Relaxed structures from a DFT study of Re on Mo's site at the 1/2⟨111⟩ screw dislocation in Mo (Im-3m)

They can include metastable forms and reference structures, such as a clean host or a free molecule. Learned potentials proposed many of the starting structures, and made any amorphous part.

The defect in the perfect supercell (Mo215Re), relaxed in PBEsol with the first 36 atoms held:
216
Lattice="20.444 0 -0.9035 11.4997 19.9182 0 0 0 8.1315" pbc="T T T"
Mo 7.667 8.853 0
Mo 11.5 11.066 0
Mo 23 13.279 0
Mo 19.166 15.492 0
Mo 10.222 8.853 0.904
Mo 6.389 11.066 0.904
Mo 17.889 13.279 0.904
Mo 21.722 15.492 0.904
Mo 8.944 6.639 1.807
Mo 8.944 11.066 1.807
Mo 20.444 13.279 1.807
Mo 20.444 17.705 1.807
Mo 7.667 8.853 2.711
Mo 11.5 11.066 2.711
Mo 23 13.279 2.711
Mo 19.166 15.492 2.711
Mo 10.222 8.853 3.614
Mo 6.389 11.066 3.614
Mo 17.889 13.279 3.614
Mo 21.722 15.492 3.614
Mo 8.944 6.639 4.518
Mo 8.944 11.066 4.518
Mo 20.444 13.279 4.518
Mo 20.444 17.705 4.518
Mo 7.667 8.853 5.421
Mo 11.5 11.066 5.421
Mo 23 13.279 5.421
Mo 19.166 15.492 5.421
Mo 10.222 8.853 6.325
Mo 6.389 11.066 6.325
Mo 17.889 13.279 6.325
Mo 21.722 15.492 6.325
Mo 8.944 6.639 7.228
Mo 8.944 11.066 7.228
Mo 20.444 13.279 7.228
Mo 20.444 17.705 7.228
Mo -0.001 0.002 0.002
Mo 7.666 0 0
Mo 15.334 0.001 0.001
Mo 3.831 2.213 0.002
Mo 11.499 2.213 0.001
Re 19.166 2.213 0.001
Mo 7.666 4.426 0
Mo 15.334 4.426 0.001
Mo 3.833 6.639 0
Mo 11.5 6.639 0
Mo 19.166 6.638 0
Mo 15.333 8.853 0
Mo 23 8.853 0
Mo 19.166 11.066 0
Mo 7.667 13.28 0
Mo 15.333 13.279 0
Mo 11.499 15.492 0
Mo 26.833 15.492 0.001
Mo 15.333 17.706 0
Mo 23 17.706 0.001
Mo 2.554 0.001 0.904
Mo 10.222 0 0.904
Mo 17.889 0.002 0.904
Mo 6.389 2.213 0.904
Mo 14.057 2.213 0.903
Mo 2.554 4.426 0.904
Mo 10.222 4.426 0.904
Mo 17.889 4.426 0.904
Mo 6.389 6.639 0.904
Mo 14.055 6.64 0.904
Mo 21.721 6.638 0.902
Mo 17.889 8.852 0.904
Mo 14.056 11.066 0.904
Mo 21.722 11.066 0.904
Mo 10.222 13.279 0.904
Mo 25.555 13.28 0.904
Mo 14.055 15.492 0.904
Mo 10.222 17.707 0.904
Mo 17.888 17.705 0.904
Mo 25.555 17.706 0.904
Mo 5.111 0 1.808
Mo 12.778 0.001 1.807
Mo 20.44 0.007 1.802
Mo 1.276 2.213 1.807
Mo 8.944 2.213 1.808
Mo 16.618 2.214 1.802
Mo 5.111 4.426 1.808
Mo 12.778 4.426 1.807
Mo 20.44 4.42 1.802
Mo 16.609 6.643 1.81
Mo 5.111 8.852 1.807
Mo 12.778 8.853 1.808
Mo 20.444 8.852 1.807
Mo 16.611 11.066 1.808
Mo 24.277 11.066 1.807
Mo 12.778 13.279 1.807
Mo 8.944 15.492 1.808
Mo 16.611 15.492 1.807
Mo 24.278 15.492 1.808
Mo 12.776 17.707 1.806
Mo 28.109 17.703 1.81
Mo 7.666 0 2.711
Mo 15.336 0.001 2.71
Mo 3.837 2.213 2.713
Mo 11.501 2.213 2.711
Mo 19.166 2.213 2.705
Mo 7.666 4.426 2.711
Mo 15.335 4.427 2.71
Mo 3.833 6.639 2.711
Mo 11.5 6.639 2.711
Mo 19.165 6.638 2.71
Mo 15.334 8.851 2.712
Mo 22.999 8.852 2.711
Mo 19.166 11.066 2.711
Mo 7.667 13.28 2.711
Mo 15.333 13.279 2.711
Mo 11.5 15.493 2.711
Mo 26.834 15.494 2.712
Mo 15.332 17.706 2.711
Mo 23 17.705 2.711
Mo 30.665 17.708 2.71
Mo 2.554 0.002 3.614
Mo 10.223 0 3.614
Mo 17.89 0.003 3.616
Mo 6.388 2.213 3.615
Mo 14.059 2.214 3.612
Mo 21.719 2.213 3.615
Mo 2.554 4.424 3.613
Mo 10.223 4.426 3.614
Mo 17.89 4.424 3.615
Mo 6.389 6.639 3.614
Mo 14.056 6.639 3.615
Mo 21.72 6.636 3.611
Mo 17.889 8.852 3.615
Mo 14.056 11.066 3.615
Mo 21.722 11.065 3.614
Mo 10.222 13.279 3.614
Mo 25.555 13.279 3.615
Mo 14.055 15.493 3.614
Mo 17.888 17.706 3.614
Mo 25.555 17.706 3.615
Mo 5.11 0 4.519
Mo 12.778 0 4.517
Mo 20.443 0.003 4.518
Mo 8.944 2.213 4.518
Mo 16.613 2.214 4.518
Mo 5.11 4.426 4.519
Mo 12.778 4.426 4.517
Mo 20.443 4.424 4.517
Mo 16.613 6.636 4.521
Mo 5.111 8.852 4.518
Mo 12.778 8.852 4.518
Mo 20.444 8.852 4.517
Mo 16.611 11.066 4.518
Mo 24.277 11.066 4.518
Mo 12.778 13.28 4.518
Mo 8.945 15.493 4.519
Mo 16.61 15.493 4.518
Mo 24.278 15.493 4.518
Mo 12.775 17.709 4.515
Mo 28.113 17.71 4.522
Mo 7.666 0 5.421
Mo 15.334 0.003 5.423
Mo 3.829 2.213 5.424
Mo 11.501 2.213 5.421
Mo 19.166 2.214 5.428
Mo 7.666 4.426 5.421
Mo 15.334 4.425 5.423
Mo 22.997 4.426 5.422
Mo 3.833 6.639 5.421
Mo 11.5 6.639 5.421
Mo 19.167 6.638 5.423
Mo 15.334 8.852 5.422
Mo 22.999 8.851 5.421
Mo 19.166 11.066 5.421
Mo 7.667 13.28 5.421
Mo 15.333 13.279 5.421
Mo 11.499 15.493 5.421
Mo 26.834 15.493 5.422
Mo 15.333 17.706 5.421
Mo 23 17.706 5.421
Mo 2.553 0 6.326
Mo 10.222 0 6.325
Mo 17.893 0.008 6.331
Mo 6.387 2.213 6.325
Mo 14.051 2.214 6.323
Mo 21.714 2.213 6.331
Mo 10.222 4.426 6.325
Mo 17.893 4.42 6.331
Mo 6.388 6.639 6.325
Mo 14.056 6.639 6.325
Mo 21.724 6.643 6.322
Mo 17.889 8.852 6.325
Mo 14.056 11.066 6.325
Mo 21.722 11.066 6.324
Mo 10.222 13.279 6.325
Mo 25.555 13.279 6.325
Mo 14.055 15.494 6.324
Mo 10.223 17.708 6.327
Mo 17.888 17.705 6.325
Mo 25.556 17.706 6.325
Mo 5.11 0 7.229
Mo 12.778 0.001 7.228
Mo 8.944 2.213 7.228
Mo 16.613 2.214 7.23
Mo 5.11 4.426 7.229
Mo 12.778 4.426 7.228
Mo 20.443 4.425 7.229
Mo 16.612 6.638 7.23
Mo 5.111 8.853 7.228
Mo 12.778 8.853 7.228
Mo 20.444 8.853 7.228
Mo 16.611 11.066 7.228
Mo 24.277 11.066 7.228
Mo 12.778 13.279 7.228
Mo 8.945 15.493 7.229
Mo 16.61 15.492 7.228
Mo 24.277 15.493 7.229
Mo 12.779 17.702 7.226
Mo 28.112 17.707 7.23
